Relaxed crystal structures

RbOH (Amm2), relaxed in r2SCAN+rVV10:
{"group": "Amm2", "cell": {"a": 3.748, "b": 4.407, "c": 5.687}, "sites": [["Rb", "2a", 0, 0, 0], ["O", "2b", 0.5, 0, 0.3731], ["H", "2b", 0.5, 0, 0.5428]]}

Rb2(OH)2·H2O (Pm), relaxed in r2SCAN+rVV10:
{"group": "Pm", "cell": {"a": 4.156, "b": 4.214, "c": 6.978, "beta": 97.09}, "sites": [["Rb", "1b", 0, 0.5, 0.181], ["Rb", "1a", 0.1188, 0, 0.6931], ["O", "1a", 0.6896, 0, -0.054], ["O", "1a", 0.4659, 0, 0.3411], ["O", "1b", 0.6665, 0.5, 0.5355], ["H", "1a", 0.5794, 0, 0.06], ["H", "2c", 0.5445, 0.1907, 0.4223], ["H", "1b", 0.6322, 0.5, 0.67]]}

Rb3(OH)3·2H2O (Pm), relaxed in PBEsol:
{"group": "Pm", "cell": {"a": 4.65, "b": 4.279, "c": 10.249, "beta": 94.03}, "sites": [["Rb", "1b", 0.5, 0.5, 0.19], ["Rb", "1b", 0.98, 0.5, 0.4699], ["Rb", "1b", 0.4551, 0.5, 0.7994], ["O", "1a", 0.488, 0, -0.0143], ["O", "1b", -0.0157, 0.5, -0.0366], ["O", "1a", 0.0069, 0, 0.1175], ["O", "1a", 0.3375, 0, 0.3477], ["O", "1a", 1.1974, 0, 0.6244], ["H", "1a", 0.3122, 0, 0.0384], ["H", "1a", 0.6695, 0, 0.045], ["H", "2c", -0.0078, 0.313, 0.0235], ["H", "1a", 0.0895, 0, 0.211], ["H", "1a", 0.3125, 0, 0.442], ["H", "1a", 1.0513, 0, 0.6879]]}

Rb3(OH)3·2H2O (Pm), relaxed in PBEsol:
{"group": "Pm", "cell": {"a": 4.208, "b": 4.051, "c": 10.779, "beta": 95.14}, "sites": [["Rb", "1a", 0, 0, 0], ["Rb", "1a", 0.2023, 0, 0.686], ["Rb", "1b", 0.0961, 0.5, 0.3408], ["O", "1a", 0.5194, 0, 0.4534], ["O", "1a", 0.6714, 0, 0.2103], ["O", "1b", 0.4651, 0.5, 0.0821], ["O", "1b", 0.7889, 0.5, 0.8087], ["O", "1b", 0.7738, 0.5, 0.5619], ["H", "1a", 0.6051, 0, 0.2965], ["H", "1b", 0.6263, 0.5, 0.8679], ["H", "1b", 0.7421, 0.5, 0.6536], ["H", "2c", 0.5442, 0.2996, 0.1371], ["H", "2c", 0.6266, 0.207, 0.5005]]}
